Relaxed structures: Fm-3m ZrO2(110) on F-43m TiPtGe(110)

3 cells of ZrO2(110) on 2 of TiPtGe(110), with [1-1-2] along [001]; the film is strained by −4.6% and −4.6% in the plane and +4.1% along its normal. The learned potential PET-MAD placed the film on the substrate, for up to three pairs of terminations. DFT then relaxed up to 6 Å on each side of the interface, with the rest of the substrate held and the rest of the film rigid, and the same atoms of each slab alone.

The interface (22 Ge, 66 O, 22 Pt, 22 Ti and 33 Zr atoms), relaxed in r2SCAN+rVV10:
165
Lattice="0 5.937 0 -8.3962 0 0 0 0 56" pbc="T T F"
Ge -4.197 2.986 6.773
Ge 0.001 2.986 6.773
Pt -6.296 4.435 6.938
Pt -2.098 4.435 6.938
Ti -8.394 5.911 6.865
Ti -4.196 5.911 6.865
Ge -6.296 0.022 8.933
Ge -2.098 0.022 8.933
Pt -4.2 1.472 8.93
Pt -0.002 1.472 8.93
Ti -6.296 2.956 8.894
Ti -2.098 2.956 8.894
Ti -4.197 0.004 11.014
Ti 0.001 0.004 11.014
Ge -4.198 2.973 11.014
Ge 0 2.973 11.014
Pt -6.299 4.459 10.999
Pt -2.101 4.459 10.999
Ge -6.297 0 13.098
Ge -2.099 0 13.098
Pt -4.198 1.484 13.098
Pt 0 1.484 13.098
Ti -6.297 2.969 13.098
Ti -2.099 2.969 13.098
Ti -4.198 0 15.197
Ti 0 0 15.197
Ge -4.198 2.969 15.197
Ge 0 2.969 15.197
Pt -6.297 4.453 15.197
Pt -2.099 4.453 15.197
Ge -6.297 0 17.296
Ge -2.099 0 17.296
Pt -4.198 1.484 17.296
Pt 0 1.484 17.296
Ti -6.297 2.969 17.296
Ti -2.099 2.969 17.296
Ti -4.198 0 19.395
Ti 0 0 19.395
Ge -4.198 2.969 19.395
Ge 0 2.969 19.395
Pt -6.297 4.453 19.395
Pt -2.099 4.453 19.395
Ge -6.297 0 21.494
Ge -2.099 0 21.494
Pt -4.198 1.484 21.494
Pt 0 1.484 21.494
Ti -6.297 2.969 21.494
Ti -2.099 2.969 21.494
Ge -8.39 2.963 23.589
Ge -4.196 2.99 23.565
Pt -6.301 4.458 23.596
Pt -2.086 4.453 23.575
Ti -8.392 5.934 23.601
Ti -4.191 5.932 23.587
Pt -4.187 1.504 25.648
Ge -2.067 0.017 25.664
Ge -6.317 0.052 25.677
Pt -8.388 1.469 25.698
Ti -2.068 2.95 25.67
Ti -6.321 2.951 25.708
Ge -4.219 3.186 27.517
Ti -4.181 0.052 27.729
Pt -6.353 4.504 27.676
Pt -2.151 4.519 27.741
Ge -0.054 3.019 27.768
Ti -0.047 0.057 28.018
O -4.375 1.024 29.207
O -7.867 0.453 29.841
Zr -5.836 0.418 30.43
Zr -2.73 4.113 30.449
O -2.236 2.17 30.6
Zr -0.054 2.34 30.622
O -6.406 2.424 30.593
O -0.674 4.272 30.673
O -4.744 4.556 30.659
O -4.861 1.233 32.215
Zr -5.612 3.392 32.215
O -6.539 5.417 32.239
O -2.343 5.363 32.162
O -0.631 1.282 32.392
Zr -2.802 1.399 32.496
O -7.728 3.271 32.54
O -3.54 3.325 32.524
Zr -0.191 5.183 32.455
Zr -5.676 0.357 34.204
O -5.06 4.317 34.223
O -0.852 4.351 34.224
O -7.774 0.289 34.328
O -3.542 0.364 34.294
Zr -8.387 2.288 34.286
O -6.269 2.314 34.255
O -2.125 2.268 34.289
Zr -2.957 4.29 34.299
O -4.987 1.299 36.147
Zr -2.87 1.324 36.147
O -0.754 1.348 36.147
O -7.785 3.278 36.147
Zr -5.669 3.303 36.147
O -3.552 3.327 36.147
O -6.351 5.306 36.147
O -2.188 5.257 36.147
Zr -0.071 5.282 36.147
O -7.785 0.309 38.016
Zr -5.669 0.334 38.016
O -3.552 0.359 38.016
O -6.351 2.338 38.016
O -2.188 2.288 38.016
Zr -0.071 2.313 38.016
O -4.987 4.267 38.016
Zr -2.87 4.292 38.016
O -0.754 4.316 38.016
O -4.987 1.299 39.885
Zr -2.87 1.324 39.886
O -0.754 1.348 39.886
O -7.785 3.278 39.885
Zr -5.669 3.303 39.886
O -3.552 3.327 39.886
O -6.351 5.306 39.886
O -2.188 5.257 39.885
Zr -0.071 5.282 39.886
O -7.785 0.309 41.755
Zr -5.669 0.334 41.755
O -3.552 0.359 41.755
O -6.351 2.338 41.755
O -2.188 2.288 41.755
Zr -0.071 2.313 41.755
O -4.987 4.267 41.755
Zr -2.87 4.292 41.755
O -0.754 4.316 41.755
O -4.987 1.299 43.624
Zr -2.87 1.324 43.625
O -0.754 1.348 43.624
O -7.785 3.278 43.624
Zr -5.669 3.303 43.625
O -3.552 3.327 43.624
O -6.351 5.306 43.624
O -2.188 5.257 43.624
Zr -0.071 5.282 43.625
Zr -5.668 0.335 45.42
Zr -0.07 2.314 45.42
Zr -2.869 4.293 45.42
O -7.78 0.315 45.485
O -3.548 0.363 45.486
O -6.347 2.342 45.486
O -2.183 2.294 45.485
O -4.981 4.273 45.485
O -0.75 4.321 45.486
O -4.986 1.296 47.342
O -0.759 1.336 47.344
O -7.785 3.275 47.342
O -3.558 3.315 47.344
O -6.356 5.294 47.344
O -2.187 5.254 47.342
Zr -2.871 1.318 47.508
Zr -5.67 3.297 47.508
Zr -0.072 5.276 47.508
Zr -5.671 0.331 49.006
Zr -0.073 2.31 49.006
Zr -2.872 4.289 49.006
O -7.765 0.335 49.271
O -3.57 0.335 49.266
O -6.369 2.314 49.266
O -2.168 2.314 49.271
O -4.966 4.293 49.271
O -0.772 4.293 49.266

The strained slab of Fm-3m ZrO2(110) alone (66 O and 33 Zr atoms), relaxed in r2SCAN+rVV10:
99
Lattice="0 5.937 0 -8.3962 0 0 0 0 32" pbc="T T F"
O -7.748 0.305 6.604
O -3.548 0.308 6.604
O -6.346 2.288 6.604
O -2.151 2.284 6.604
O -4.949 4.263 6.604
O -0.749 4.266 6.604
Zr -5.648 0.307 6.849
Zr -0.051 2.286 6.849
Zr -2.849 4.265 6.849
Zr -2.849 1.296 8.358
Zr -5.648 3.275 8.358
Zr -0.051 5.254 8.358
O -4.963 1.275 8.521
O -0.735 1.317 8.521
O -7.762 3.254 8.521
O -3.534 3.296 8.521
O -2.165 5.233 8.521
O -6.333 5.275 8.521
O -7.767 0.28 10.387
Zr -5.649 0.307 10.445
O -3.53 0.335 10.387
O -6.329 2.313 10.387
O -2.17 2.259 10.387
Zr -0.051 2.286 10.445
O -4.968 4.237 10.387
Zr -2.85 4.265 10.445
O -0.731 4.293 10.387
O -4.967 1.272 12.259
Zr -2.85 1.297 12.26
O -0.734 1.321 12.259
O -7.766 3.251 12.259
Zr -5.649 3.276 12.26
O -3.533 3.3 12.259
O -2.168 5.229 12.259
O -6.331 5.279 12.259
Zr -0.051 5.255 12.26
O -7.766 0.282 14.129
Zr -5.649 0.307 14.129
O -3.533 0.332 14.129
O -6.331 2.311 14.129
O -2.168 2.261 14.129
Zr -0.051 2.286 14.129
O -4.967 4.24 14.129
Zr -2.85 4.265 14.129
O -0.734 4.289 14.129
O -4.967 1.272 15.998
Zr -2.85 1.297 15.998
O -0.734 1.321 15.998
O -7.766 3.251 15.998
Zr -5.649 3.276 15.998
O -3.533 3.3 15.998
O -2.168 5.229 15.998
O -6.331 5.279 15.998
Zr -0.051 5.255 15.998
O -7.766 0.282 17.867
Zr -5.649 0.307 17.868
O -3.533 0.332 17.868
O -6.331 2.311 17.868
O -2.168 2.261 17.867
Zr -0.051 2.286 17.868
O -4.967 4.24 17.867
Zr -2.85 4.265 17.868
O -0.734 4.289 17.868
O -4.967 1.272 19.737
Zr -2.85 1.297 19.737
O -0.734 1.321 19.737
O -7.766 3.251 19.737
Zr -5.649 3.276 19.737
O -3.533 3.3 19.737
O -2.168 5.229 19.737
O -6.331 5.279 19.737
Zr -0.051 5.255 19.737
Zr -5.648 0.308 21.533
Zr -0.05 2.287 21.533
Zr -2.849 4.266 21.533
O -7.76 0.288 21.598
O -3.529 0.336 21.599
O -6.327 2.314 21.599
O -2.163 2.267 21.598
O -4.961 4.246 21.598
O -0.73 4.293 21.599
O -4.966 1.269 23.455
O -0.739 1.309 23.457
O -7.765 3.248 23.455
O -3.538 3.288 23.457
O -2.167 5.227 23.455
O -6.337 5.267 23.457
Zr -2.851 1.291 23.621
Zr -5.65 3.27 23.621
Zr -0.052 5.249 23.621
Zr -5.651 0.304 25.119
Zr -0.053 2.283 25.119
Zr -2.852 4.262 25.119
O -7.745 0.308 25.384
O -3.551 0.308 25.379
O -6.349 2.287 25.379
O -2.148 2.287 25.384
O -4.947 4.266 25.384
O -0.752 4.266 25.379
